Relaxed point defects in Zn2TaN3 (Cmc21)

Each is one defect in a periodic cell, named by the atoms that it adds and removes. Nearby atoms may have rearranged, and its site needn't be the most stable one. Unless it was free, the lattice is the bulk crystal's, which may come from another functional.

N in place of one Zn atom (N37Ta12Zn23, charge +2, atomic moments summing to 0.8 μB), loosely relaxed in r2SCAN:
72
Lattice="-9.7979 0 0 -4.8989 -8.5999 0 0 0 10.7522" pbc="T T T"
Zn -6.655 -6.742 0.005
Ta -4.836 -3.989 0.001
Ta -9.836 -6.64 0.055
Zn -11.386 -3.811 0.082
Zn -8.058 -3.766 0.055
Zn -6.668 -0.997 0.09
Zn -3.253 -0.971 0.053
N -12.66 -6.42 0.249
N -12.979 -6.632 1.63
N -4.914 -3.791 1.935
N -6.439 -6.739 2.036
N -9.723 -6.573 2.004
N -9.812 -0.84 1.959
N -11.319 -3.833 2.091
N -8.185 -3.801 2.083
N -3.338 -0.98 2.082
N -6.449 -0.94 2.06
Ta -4.815 -7.57 2.507
Zn -11.391 -7.654 2.702
Zn -6.576 -4.823 2.744
Zn -3.166 -4.759 2.714
Ta -9.737 -4.716 2.722
Ta -4.897 -1.908 2.658
Zn -1.685 -1.921 2.738
Zn -8.07 -7.701 2.768
Zn -8.096 -1.908 2.759
N -4.848 -7.664 4.485
N -4.905 -1.991 4.641
N -11.367 -7.602 4.711
N -9.768 -4.836 4.701
N -3.332 -4.753 4.708
N -1.562 -1.884 4.749
N -8.233 -7.614 4.774
N -6.445 -4.752 4.763
N -8.222 -1.866 4.772
Ta -9.802 -0.919 5.293
Zn -13.033 -6.664 5.383
Ta -9.805 -6.701 5.381
Zn -6.563 -6.661 5.391
Zn -11.469 -3.776 5.412
Zn -8.091 -3.768 5.428
Ta -4.891 -3.841 5.375
Zn -6.572 -0.901 5.436
Zn -3.219 -0.93 5.426
N -9.834 -0.879 7.279
N -13.195 -6.715 7.425
N -6.518 -6.722 7.428
N -9.862 -6.624 7.384
N -4.879 -3.776 7.394
N -11.365 -3.851 7.466
N -8.224 -3.839 7.455
N -3.361 -0.996 7.463
N -6.466 -0.938 7.505
Zn -11.568 -7.626 8.047
Zn -3.184 -4.861 7.975
Zn -8.162 -7.688 8.086
Ta -4.966 -7.652 8.055
Ta -9.781 -4.752 8.067
Zn -6.585 -4.82 8.096
Zn -8.144 -1.921 8.07
Ta -4.907 -1.908 8.094
Zn -1.693 -1.935 8.084
N -5.105 -7.832 9.996
N -8.4 -7.672 10.126
N -9.733 -4.831 10.068
N -4.895 -2.1 10.088
N -1.64 -1.979 10.13
N -8.255 -1.884 10.097
N -6.426 -4.81 10.175
N -11.707 -7.263 10.392
N -3.188 -5.189 10.431
Ta -9.868 -1.016 10.712

N in place of one Zn atom (N37Ta12Zn23, charge -2, atomic moments summing to 0.7 μB), loosely relaxed in r2SCAN:
72
Lattice="-9.7979 0 0 -4.8989 -8.5999 0 0 0 10.7522" pbc="T T T"
Zn -6.528 -6.669 0.005
Zn -11.469 -3.811 0.024
Zn -6.619 -0.884 0.025
N -13.496 -6.873 1.178
N -9.793 -6.622 1.973
N -8.214 -3.834 2.039
N -4.855 -3.756 2.01
N -3.345 -0.967 2.038
N -9.838 -0.918 1.961
N -6.525 -6.68 2.072
N -11.321 -3.811 2.056
N -6.476 -0.968 2.066
N -12.994 -6.602 2.44
Ta -4.94 -7.629 2.569
Zn -8.133 -7.675 2.705
Ta -9.771 -4.757 2.654
Zn -6.565 -4.784 2.706
Zn -8.128 -1.931 2.692
Ta -4.896 -1.886 2.66
Zn -1.689 -1.914 2.697
Zn -11.346 -7.696 2.779
Zn -3.149 -4.653 2.818
N -9.78 -4.843 4.637
N -4.885 -1.965 4.643
N -4.875 -7.736 4.653
N -8.231 -7.641 4.737
N -6.458 -4.762 4.733
N -8.214 -1.907 4.717
N -1.588 -1.9 4.723
N -11.338 -7.645 4.796
N -3.316 -4.742 4.821
Zn -6.557 -6.68 5.345
Ta -9.799 -0.984 5.308
Zn -13.028 -6.689 5.391
Ta -9.78 -6.705 5.361
Zn -11.462 -3.778 5.426
Zn -8.101 -3.797 5.401
Ta -4.907 -3.825 5.356
Zn -6.588 -0.942 5.419
Zn -3.213 -0.934 5.425
N -9.773 -6.617 7.328
N -4.923 -3.745 7.319
N -9.805 -0.936 7.278
N -13.108 -6.714 7.422
N -6.482 -6.701 7.36
N -11.341 -3.846 7.425
N -8.216 -3.835 7.42
N -6.456 -0.993 7.427
N -3.333 -0.983 7.452
Ta -4.919 -7.65 7.956
Ta -9.777 -4.758 8.035
Zn -11.507 -7.673 8.128
Zn -8.089 -7.673 8.111
Zn -3.187 -4.86 8.103
Zn -6.572 -4.825 8.084
Zn -1.678 -1.951 8.108
Zn -8.115 -1.937 8.089
Ta -4.899 -1.903 8.077
N -5.121 -7.828 9.839
N -9.778 -4.824 10.006
N -3.326 -4.505 10.01
N -11.188 -7.709 10.053
N -8.187 -7.611 10.121
N -6.452 -4.773 10.09
N -4.95 -1.962 10.054
N -8.236 -1.885 10.101
N -1.561 -1.909 10.127
Ta -9.791 -6.715 10.708
Zn -8.093 -3.796 10.744
Ta -4.879 -3.85 10.735
Ta -9.812 -0.948 10.7
Zn -3.221 -0.925 10.733

N in place of one Ta atom (N37Ta11Zn24, charge -2), loosely relaxed in r2SCAN:
72
Lattice="-9.7979 0 0 -4.8989 -8.5999 0 0 0 10.7522" pbc="T T T"
Ta -9.804 -6.721 0.043
Zn -11.494 -3.819 0.067
Zn -8.1 -3.821 0.057
Zn -6.618 -0.937 0.053
Zn -3.171 -0.936 0.052
N -9.794 -1.124 1.799
N -6.072 -6.709 1.948
N -13.526 -6.708 1.957
N -9.81 -6.63 2.014
N -4.898 -3.697 1.99
N -11.396 -3.918 2.083
N -8.198 -3.911 2.076
N -6.485 -0.919 2.085
N -3.302 -0.912 2.084
N -4.902 -6.821 2.603
Zn -11.802 -7.669 2.745
Zn -7.794 -7.664 2.745
Ta -9.792 -4.787 2.683
Zn -8.216 -1.885 2.696
Zn -1.58 -1.882 2.693
Ta -4.891 -1.812 2.668
Zn -6.543 -4.756 2.75
Zn -3.255 -4.76 2.757
N -4.891 -1.955 4.64
N -11.39 -7.6 4.714
N -8.203 -7.592 4.715
N -9.79 -4.862 4.674
N -8.19 -1.897 4.737
N -1.604 -1.895 4.734
N -6.457 -4.772 4.755
N -3.341 -4.762 4.762
Ta -9.802 -6.723 5.334
Ta -4.906 -3.823 5.342
N -4.888 -7.777 5.373
Zn -13.042 -6.669 5.43
Zn -6.545 -6.675 5.431
Zn -11.493 -3.776 5.404
Zn -8.105 -3.784 5.403
Zn -6.605 -0.9 5.398
Zn -3.192 -0.902 5.396
Ta -9.798 -1.051 5.451
N -9.802 -6.657 7.324
N -4.905 -3.738 7.322
N -11.361 -3.89 7.427
N -8.233 -3.887 7.427
N -9.8 -1.076 7.445
N -6.455 -0.973 7.434
N -3.338 -0.965 7.437
N -13.068 -6.671 7.502
N -6.523 -6.676 7.503
Ta -4.892 -7.668 7.8
Ta -9.792 -4.799 8.045
Zn -11.48 -7.675 8.142
Zn -8.113 -7.674 8.145
Zn -6.578 -4.805 8.112
Zn -3.214 -4.805 8.12
Zn -8.094 -1.99 8.111
Zn -1.7 -1.99 8.112
Ta -4.891 -1.885 8.053
N -4.891 -7.806 9.833
N -9.79 -4.884 10.034
N -4.889 -1.965 10.041
N -6.442 -4.763 10.131
N -3.352 -4.757 10.137
N -8.17 -1.967 10.104
N -1.619 -1.974 10.107
N -11.388 -7.618 10.188
N -8.208 -7.609 10.189
Zn -13.185 -6.727 10.682
Zn -6.408 -6.727 10.672
Ta -4.902 -3.826 10.746
Ta -9.797 -1.051 10.682

N in place of one Ta atom (N37Ta11Zn24, charge -4), loosely relaxed in r2SCAN:
72
Lattice="-9.7979 0 0 -4.8989 -8.5999 0 0 0 10.7522" pbc="T T T"
Zn -13.182 -6.706 0.009
Ta -9.801 -6.688 0.025
Zn -6.406 -6.711 -0.001
Ta -4.903 -3.803 0.006
Zn -6.596 -0.914 0.045
Zn -3.199 -0.918 0.041
Zn -11.482 -3.795 0.076
Zn -8.107 -3.801 0.073
N -9.788 -1.183 1.777
N -13.506 -6.674 2.027
N -9.78 -6.702 1.991
N -6.094 -6.694 2.012
N -4.902 -3.707 1.987
N -11.388 -3.931 2.088
N -8.194 -3.924 2.091
N -6.497 -0.95 2.072
N -3.294 -0.945 2.071
N -4.9 -7.076 2.637
Zn -11.832 -7.679 2.709
Zn -7.776 -7.676 2.709
Ta -9.787 -4.82 2.668
Zn -6.519 -4.829 2.706
Zn -3.275 -4.816 2.713
Zn -8.207 -1.917 2.69
Zn -1.58 -1.907 2.686
Ta -4.892 -1.825 2.658
N -11.396 -7.585 4.701
N -8.205 -7.588 4.708
N -9.792 -4.819 4.672
N -8.195 -1.874 4.742
N -4.895 -1.936 4.651
N -1.602 -1.87 4.735
N -6.458 -4.761 4.753
N -3.342 -4.743 4.755
Ta -9.803 -6.706 5.316
Ta -4.91 -3.812 5.343
N -4.887 -7.762 5.416
Zn -13.042 -6.651 5.422
Zn -6.55 -6.663 5.424
Zn -11.491 -3.766 5.389
Zn -8.109 -3.776 5.389
Zn -6.592 -0.886 5.385
Zn -3.211 -0.896 5.383
Ta -9.799 -1.032 5.463
N -9.8 -6.673 7.32
N -4.907 -3.773 7.334
N -11.369 -3.888 7.419
N -8.224 -3.886 7.42
N -6.464 -0.971 7.426
N -3.334 -0.969 7.427
N -13.065 -6.673 7.503
N -6.526 -6.679 7.506
N -9.803 -1.074 7.461
Ta -4.891 -7.661 7.82
Ta -9.793 -4.798 8.034
Ta -4.895 -1.894 8.029
Zn -11.473 -7.673 8.15
Zn -8.121 -7.674 8.148
Zn -6.573 -4.808 8.127
Zn -3.22 -4.807 8.134
Zn -8.092 -1.996 8.11
Zn -1.705 -1.994 8.112
N -4.888 -7.779 9.854
N -9.787 -4.814 10.016
N -4.894 -1.932 10.013
N -6.447 -4.741 10.139
N -3.343 -4.726 10.14
N -8.161 -1.943 10.098
N -1.63 -1.945 10.099
N -11.393 -7.596 10.184
N -8.204 -7.592 10.182
Ta -9.796 -1.038 10.675

N in place of one Ta atom (N37Ta11Zn24, charge -1, atomic moments summing to 0.7 μB), loosely relaxed in r2SCAN:
72
Lattice="-9.7979 0 0 -4.8989 -8.5999 0 0 0 10.7522" pbc="T T T"
Ta -9.804 -6.726 0.042
Zn -6.617 -0.956 0.044
Zn -3.175 -0.954 0.04
Zn -11.485 -3.804 0.064
Zn -8.113 -3.803 0.052
N -9.795 -1.101 1.811
N -13.514 -6.718 1.988
N -9.805 -6.654 2.029
N -6.075 -6.72 1.982
N -4.898 -3.728 1.994
N -11.38 -3.916 2.079
N -8.21 -3.909 2.072
N -6.473 -0.951 2.073
N -3.309 -0.942 2.072
N -4.895 -6.884 2.424
Ta -9.79 -4.786 2.696
Zn -8.217 -1.867 2.702
Zn -1.578 -1.868 2.701
Ta -4.889 -1.844 2.676
Zn -11.623 -7.713 2.769
Zn -7.937 -7.71 2.77
Zn -6.56 -4.683 2.782
Zn -3.235 -4.685 2.785
N -4.892 -1.967 4.648
N -11.381 -7.597 4.736
N -8.213 -7.588 4.732
N -9.793 -4.853 4.678
N -8.189 -1.894 4.732
N -1.609 -1.892 4.73
N -6.458 -4.772 4.763
N -3.341 -4.762 4.766
N -4.891 -7.754 5.267
Zn -13.041 -6.675 5.431
Ta -9.802 -6.709 5.36
Zn -6.552 -6.678 5.436
Zn -11.494 -3.762 5.412
Zn -8.11 -3.773 5.41
Ta -4.907 -3.829 5.363
Ta -9.799 -1.034 5.416
Zn -6.608 -0.905 5.402
Zn -3.191 -0.906 5.4
N -9.803 -6.648 7.346
N -4.905 -3.747 7.343
N -11.361 -3.885 7.434
N -8.233 -3.884 7.433
N -9.802 -1.036 7.416
N -6.456 -0.974 7.436
N -3.338 -0.968 7.437
N -13.075 -6.678 7.505
N -6.519 -6.685 7.508
Ta -4.894 -7.659 7.845
Zn -11.476 -7.68 8.132
Zn -8.12 -7.681 8.135
Ta -9.793 -4.786 8.061
Zn -6.581 -4.806 8.114
Zn -3.212 -4.805 8.118
Zn -8.103 -1.982 8.099
Zn -1.692 -1.98 8.102
Ta -4.892 -1.885 8.054
N -4.894 -7.768 9.883
N -4.891 -1.979 10.042
N -9.792 -4.887 10.051
N -8.183 -1.954 10.097
N -1.61 -1.963 10.101
N -11.376 -7.635 10.19
N -8.219 -7.625 10.191
N -6.452 -4.771 10.154
N -3.345 -4.765 10.156
Zn -13.126 -6.724 10.599
Zn -6.468 -6.722 10.599
Ta -4.903 -3.834 10.747
Ta -9.8 -1.044 10.695

N in place of one Ta atom (N37Ta11Zn24, charge -3, atomic moments summing to 0.7 μB), loosely relaxed in r2SCAN:
72
Lattice="-9.7979 0 0 -4.8989 -8.5999 0 0 0 10.7522" pbc="T T T"
Zn -13.185 -6.729 0.003
Ta -9.801 -6.715 0.031
Ta -4.902 -3.829 0.003
Zn -11.493 -3.814 0.076
Zn -8.098 -3.815 0.071
Zn -6.615 -0.931 0.058
Zn -3.174 -0.931 0.054
N -9.792 -1.15 1.78
N -13.498 -6.655 2.007
N -6.106 -6.661 1.997
N -9.795 -6.622 1.99
N -4.903 -3.654 1.987
N -11.385 -3.904 2.089
N -8.201 -3.895 2.087
N -6.49 -0.927 2.083
N -3.302 -0.919 2.082
N -4.904 -7.048 2.63
Zn -11.883 -7.682 2.721
Zn -7.734 -7.67 2.715
Ta -9.788 -4.786 2.68
Zn -6.53 -4.818 2.702
Zn -3.265 -4.815 2.705
Zn -8.216 -1.89 2.693
Zn -1.579 -1.884 2.689
Ta -4.892 -1.8 2.681
N -11.39 -7.603 4.7
N -8.206 -7.596 4.703
N -9.789 -4.86 4.676
N -6.458 -4.764 4.745
N -3.34 -4.753 4.749
N -8.195 -1.886 4.744
N -4.891 -1.948 4.661
N -1.6 -1.883 4.738
Ta -9.803 -6.727 5.32
Ta -4.906 -3.825 5.332
N -4.888 -7.767 5.409
Zn -13.041 -6.661 5.411
Zn -6.548 -6.668 5.411
Zn -11.498 -3.773 5.391
Zn -8.1 -3.781 5.392
Zn -6.602 -0.895 5.396
Zn -3.195 -0.898 5.393
Ta -9.799 -1.038 5.465
N -9.802 -6.656 7.314
N -4.905 -3.74 7.317
N -11.362 -3.887 7.42
N -8.231 -3.884 7.42
N -6.455 -0.97 7.436
N -3.338 -0.964 7.437
N -13.065 -6.665 7.496
N -6.524 -6.671 7.497
N -9.801 -1.074 7.461
Ta -4.892 -7.659 7.808
Ta -9.792 -4.797 8.033
Ta -4.892 -1.89 8.05
Zn -11.483 -7.669 8.147
Zn -8.11 -7.67 8.145
Zn -6.577 -4.804 8.12
Zn -3.215 -4.804 8.128
Zn -8.092 -1.99 8.114
Zn -1.703 -1.99 8.114
N -4.89 -7.789 9.842
N -9.788 -4.872 10.018
N -4.889 -1.969 10.032
N -6.445 -4.757 10.129
N -3.348 -4.749 10.135
N -8.166 -1.963 10.103
N -1.623 -1.969 10.104
N -11.385 -7.616 10.182
N -8.21 -7.609 10.178
Zn -6.406 -6.729 10.745
Ta -9.797 -1.044 10.674

N in place of one Ta atom (N37Ta11Zn24, charge +1, atomic moments summing to 0.7 μB), loosely relaxed in r2SCAN:
72
Lattice="-9.7979 0 0 -4.8989 -8.5999 0 0 0 10.7522" pbc="T T T"
Ta -9.813 -6.726 0.045
Zn -11.489 -3.826 0.013
Zn -8.108 -3.827 0.012
Zn -6.607 -0.943 0.023
Zn -3.187 -0.939 0.022
Zn -13.124 -6.71 0.098
Zn -6.471 -6.713 0.086
N -9.795 -1.29 1.925
N -9.852 -6.644 2.026
N -11.404 -3.927 2.048
N -8.194 -3.94 2.046
N -4.899 -3.748 1.993
N -6.48 -0.969 2.061
N -3.308 -0.958 2.063
N -13.503 -6.821 2.246
N -6.071 -6.83 2.248
Ta -9.799 -4.797 2.686
Zn -8.108 -1.991 2.696
Zn -1.689 -1.988 2.699
Ta -4.893 -1.861 2.669
Zn -7.849 -7.768 2.836
Zn -11.649 -7.726 2.797
N -4.884 -7.099 2.848
Zn -6.538 -4.757 2.767
Zn -3.257 -4.748 2.774
N -4.878 -7.558 4.18
N -4.892 -1.953 4.649
N -9.798 -4.852 4.672
N -8.259 -1.864 4.727
N -1.541 -1.87 4.731
N -11.379 -7.624 4.776
N -8.211 -7.616 4.779
N -6.47 -4.73 4.765
N -3.331 -4.724 4.768
Ta -9.802 -0.836 5.15
Ta -9.802 -6.711 5.371
Zn -13.019 -6.629 5.369
Zn -6.592 -6.612 5.396
Zn -11.461 -3.765 5.425
Zn -8.143 -3.762 5.417
Ta -4.906 -3.808 5.374
Zn -6.602 -0.921 5.439
Zn -3.199 -0.925 5.447
N -9.801 -0.813 7.148
N -13.147 -6.698 7.4
N -6.446 -6.703 7.409
N -9.801 -6.623 7.358
N -11.36 -3.847 7.446
N -8.232 -3.842 7.444
N -4.903 -3.734 7.356
N -6.462 -0.956 7.458
N -3.328 -0.95 7.463
Ta -4.891 -7.636 8.021
Zn -8.129 -1.926 8.042
Zn -1.659 -1.922 8.043
Zn -11.501 -7.651 8.136
Zn -8.094 -7.652 8.149
Ta -9.792 -4.763 8.065
Zn -6.579 -4.803 8.112
Zn -3.217 -4.807 8.106
Ta -4.892 -1.876 8.065
N -4.893 -7.751 10.029
N -9.795 -4.881 10.055
N -4.892 -1.994 10.051
N -8.235 -1.93 10.077
N -1.559 -1.936 10.08
N -11.408 -7.615 10.194
N -8.195 -7.604 10.208
N -6.448 -4.814 10.157
N -3.347 -4.805 10.153
Ta -4.902 -3.857 10.748
Ta -9.799 -1.023 10.708

Zn in place of one N atom (N35Ta12Zn25, charge +1), loosely relaxed in r2SCAN:
72
Lattice="-9.7979 0 0 -4.8989 -8.5999 0 0 0 10.7522" pbc="T T T"
Zn -6.544 -6.653 0.022
Zn -11.441 -3.764 0.02
Zn -6.578 -0.925 0.032
Zn -3.216 -0.926 0.025
Zn -8.079 -3.783 0.061
N -9.74 -6.608 1.947
N -9.816 -0.941 1.941
Zn -13.302 -6.748 2.012
N -6.51 -6.664 2.036
N -11.287 -3.769 2.035
N -4.868 -3.786 1.979
N -3.398 -1.003 2.046
N -8.194 -3.815 2.092
N -6.502 -0.954 2.068
Zn -8.194 -7.703 2.744
Ta -9.75 -4.74 2.665
Ta -4.946 -1.914 2.662
Zn -11.219 -7.721 2.774
Zn -6.567 -4.807 2.751
Zn -3.11 -4.508 2.817
Zn -8.15 -1.905 2.757
Zn -1.733 -1.932 2.765
Ta -5.48 -7.967 2.941
N -9.785 -4.847 4.645
N -4.908 -1.992 4.647
N -4.959 -7.789 4.849
N -11.384 -7.637 4.757
N -8.268 -7.636 4.786
N -6.475 -4.777 4.773
N -3.332 -4.774 4.759
N -8.251 -1.901 4.778
N -1.596 -1.933 4.793
Zn -13.054 -6.694 5.367
Ta -9.822 -6.696 5.376
Zn -11.467 -3.828 5.445
Zn -8.113 -3.801 5.424
Ta -4.917 -3.848 5.362
Zn -6.604 -0.946 5.41
Zn -3.24 -0.946 5.426
Zn -6.643 -6.646 5.484
Ta -9.823 -1.064 5.481
N -9.797 -6.606 7.35
N -4.908 -3.75 7.334
N -13.117 -6.691 7.433
N -8.215 -3.833 7.45
N -6.468 -0.997 7.426
N -6.484 -6.694 7.475
N -11.337 -3.827 7.451
N -3.345 -0.969 7.454
N -9.799 -0.923 7.451
Zn -11.454 -7.692 8.016
Ta -4.896 -7.616 8.013
Zn -3.207 -4.767 8.018
Zn -8.117 -7.676 8.101
Zn -6.577 -4.797 8.116
Ta -9.772 -4.747 8.059
Zn -8.094 -1.951 8.138
Ta -4.901 -1.895 8.056
Zn -1.711 -1.938 8.124
N -4.842 -7.661 9.999
N -9.755 -4.837 10.045
N -4.901 -1.982 10.046
N -11.283 -7.668 10.054
N -8.191 -7.618 10.124
N -6.435 -4.751 10.137
N -3.289 -4.686 10.057
N -1.555 -1.861 10.135
N -8.224 -1.888 10.156
Zn -12.904 -6.613 10.337
Ta -9.757 -6.708 10.71
Ta -4.875 -3.841 10.73
Ta -9.788 -0.942 10.713

Zn in place of one N atom (N35Ta12Zn25, charge +3), loosely relaxed in r2SCAN:
72
Lattice="-9.7979 0 0 -4.8989 -8.5999 0 0 0 10.7522" pbc="T T T"
Ta -4.906 -3.878 0.048
Ta -9.819 -0.987 0.001
Zn -6.566 -6.677 0.05
Zn -8.116 -3.804 0.054
Zn -6.603 -0.969 0.054
Zn -3.22 -0.948 0.052
Zn -12.634 -5.928 1.379
N -9.817 -6.638 1.988
N -11.45 -3.941 2.047
N -4.947 -3.737 2.039
N -9.799 -0.81 2.012
N -6.371 -6.728 2.107
N -8.267 -3.855 2.085
N -3.358 -0.973 2.079
N -6.524 -0.941 2.084
Zn -8.072 -7.698 2.748
Ta -4.811 -7.585 2.68
Ta -9.811 -4.78 2.701
Zn -1.714 -1.916 2.712
Ta -4.947 -1.85 2.694
Zn -11.375 -7.727 2.822
Zn -6.624 -4.8 2.791
Zn -8.128 -1.962 2.757
Zn -3.287 -4.298 3.09
N -4.903 -7.698 4.609
N -8.244 -7.638 4.746
N -9.811 -4.863 4.671
N -4.921 -1.98 4.67
N -1.603 -1.943 4.72
N -11.402 -7.636 4.801
N -6.488 -4.76 4.796
N -8.256 -1.919 4.76
N -3.365 -4.741 4.946
Ta -9.837 -1.004 5.301
Ta -9.8 -6.721 5.374
Zn -6.622 -6.657 5.404
Zn -6.623 -0.956 5.436
Zn -3.231 -0.944 5.431
Zn -13.023 -6.667 5.457
Zn -11.445 -3.783 5.508
Zn -8.141 -3.803 5.453
Ta -4.977 -3.81 5.458
N -9.785 -6.638 7.35
N -9.838 -0.944 7.273
N -6.508 -6.712 7.42
N -4.933 -3.773 7.446
N -6.486 -1.043 7.449
N -11.363 -3.852 7.514
N -8.241 -3.855 7.474
N -3.359 -0.999 7.46
N -13.151 -6.739 7.556
Zn -11.379 -7.746 7.979
Ta -4.989 -7.698 7.975
Zn -3.232 -4.77 8.026
Zn -8.123 -7.703 8.108
Ta -9.784 -4.782 8.079
Zn -6.616 -4.833 8.148
Zn -8.146 -1.96 8.111
Ta -4.91 -1.905 8.116
Zn -1.703 -1.939 8.105
Zn -13.003 -6.824 9.868
N -4.966 -7.765 9.966
N -11.293 -7.704 10.088
N -8.186 -7.645 10.148
N -9.771 -4.89 10.068
N -4.889 -2.03 10.108
N -6.455 -4.778 10.186
N -8.26 -1.902 10.151
N -1.574 -1.911 10.152
N -3.293 -4.883 10.311
Ta -9.76 -6.754 10.737
Zn -11.412 -3.787 10.72

Zn in place of one N atom (N35Ta12Zn25, charge +5), loosely relaxed in r2SCAN:
72
Lattice="-9.7979 0 0 -4.8989 -8.5999 0 0 0 10.7522" pbc="T T T"
Ta -9.814 -6.768 0.026
Zn -11.457 -3.864 0.002
Zn -8.132 -3.873 0.005
Ta -4.909 -3.84 0.038
Ta -9.797 -1.322 0.034
Zn -6.594 -1.012 0.069
Zn -3.203 -1.011 0.066
Ta -4.915 -7.593 1.661
N -9.822 -6.631 2.009
N -11.313 -3.78 2.032
N -8.281 -3.786 2.034
N -4.914 -3.749 2.033
N -9.81 -0.903 2.04
N -6.483 -0.952 2.105
N -3.329 -0.962 2.099
N -6.476 -6.65 2.198
N -13.197 -6.628 2.291
Zn -6.687 -4.687 2.642
Zn -3.115 -4.647 2.645
Ta -9.797 -4.763 2.675
Zn -8.105 -1.914 2.72
Ta -4.903 -1.864 2.703
Zn -1.7 -1.91 2.73
Zn -11.505 -7.666 2.774
Zn -8.123 -7.679 2.764
Zn -4.859 -6.048 3.862
N -9.79 -4.901 4.664
N -6.389 -4.879 4.749
N -4.894 -1.995 4.698
N -11.424 -7.669 4.806
N -8.2 -7.676 4.793
N -3.372 -4.808 4.768
N -8.288 -1.943 4.78
N -1.505 -1.92 4.781
Ta -9.789 -0.912 5.212
Ta -9.808 -6.768 5.364
Zn -11.418 -3.824 5.412
Zn -8.167 -3.842 5.401
Ta -4.903 -3.804 5.445
Zn -6.598 -0.967 5.461
Zn -3.201 -0.97 5.459
Zn -6.877 -6.564 5.696
Zn -12.711 -6.517 5.721
N -9.789 -0.863 7.181
N -9.797 -6.682 7.333
N -11.366 -3.923 7.409
N -8.211 -3.92 7.401
N -4.9 -3.791 7.396
N -6.457 -1.029 7.448
N -3.324 -1.028 7.45
N -13.173 -6.773 7.595
N -6.417 -6.789 7.578
Ta -9.785 -4.818 8.035
Zn -8.095 -2.019 8.021
Zn -1.681 -2.009 8.019
Zn -11.44 -7.769 8.139
Zn -8.147 -7.773 8.143
Zn -6.566 -4.804 8.136
Zn -3.225 -4.788 8.146
Ta -4.889 -1.916 8.093
Ta -4.892 -7.757 8.174
N -9.793 -4.926 10.025
N -8.197 -1.981 10.036
N -1.594 -1.979 10.035
N -4.892 -2.01 10.08
N -11.351 -7.726 10.16
N -8.269 -7.722 10.159
N -6.458 -4.774 10.156
N -3.341 -4.76 10.17
N -4.886 -7.873 10.333
Zn -12.842 -6.607 10.581
Zn -6.793 -6.602 10.614

Zn in place of one N atom (N35Ta12Zn25, charge -1), loosely relaxed in r2SCAN:
72
Lattice="-9.7979 0 0 -4.8989 -8.5999 0 0 0 10.7522" pbc="T T T"
Zn -6.58 -6.62 0.027
Zn -8.117 -3.762 0.025
Zn -11.502 -3.747 0.038
Ta -9.786 -0.877 0.006
Zn -6.585 -0.871 0.045
Zn -3.192 -0.879 0.029
Zn -12.095 -6.737 1.93
N -9.937 -6.583 1.881
N -6.385 -6.706 2.039
N -8.25 -3.918 2.043
N -4.858 -3.776 1.959
N -6.435 -1.267 2.013
N -3.327 -0.924 2.037
N -9.816 -0.826 1.993
N -11.387 -3.775 2.071
Ta -4.676 -7.481 2.594
Zn -8.219 -2.033 2.638
Zn -8.054 -7.655 2.696
Ta -9.857 -4.76 2.662
Zn -6.56 -4.811 2.7
Ta -4.817 -1.942 2.696
Zn -1.668 -1.854 2.697
Zn -3.315 -4.812 2.811
Zn -11.85 -8.459 3.329
N -4.849 -7.684 4.609
N -8.194 -7.603 4.715
N -9.809 -4.856 4.654
N -6.444 -4.729 4.728
N -4.861 -1.973 4.704
N -8.181 -1.882 4.704
N -1.553 -1.854 4.727
N -3.308 -4.681 4.863
N -11.275 -7.745 5.051
Zn -12.965 -6.631 5.343
Zn -6.537 -6.641 5.323
Ta -9.768 -0.942 5.285
Ta -9.739 -6.707 5.404
Zn -8.111 -3.797 5.382
Ta -4.902 -3.816 5.418
Zn -11.443 -3.732 5.417
Zn -3.184 -0.9 5.417
Zn -6.535 -1.094 5.592
N -9.786 -0.881 7.261
N -13.101 -6.652 7.407
N -9.734 -6.563 7.385
N -6.473 -6.648 7.35
N -11.343 -3.782 7.437
N -8.208 -3.778 7.419
N -4.904 -3.719 7.4
N -3.309 -0.933 7.447
N -6.463 -0.986 7.555
Ta -4.901 -7.593 7.906
Zn -11.471 -7.632 8.026
Ta -9.772 -4.693 8.037
Zn -8.066 -7.634 8.099
Zn -6.586 -4.779 8.088
Zn -3.181 -4.774 8.072
Zn -8.148 -1.906 8.141
Ta -4.857 -1.867 8.099
Zn -1.646 -1.884 8.108
N -5.005 -7.694 9.84
N -11.361 -7.616 10.047
N -9.802 -4.779 10.01
N -8.224 -7.581 10.118
N -6.47 -4.723 10.109
N -3.332 -4.723 10.081
N -4.866 -1.951 10.066
N -1.532 -1.842 10.146
N -8.245 -1.843 10.152
Zn -13.209 -6.71 10.643
Ta -9.823 -6.667 10.659
Ta -4.891 -3.827 10.731
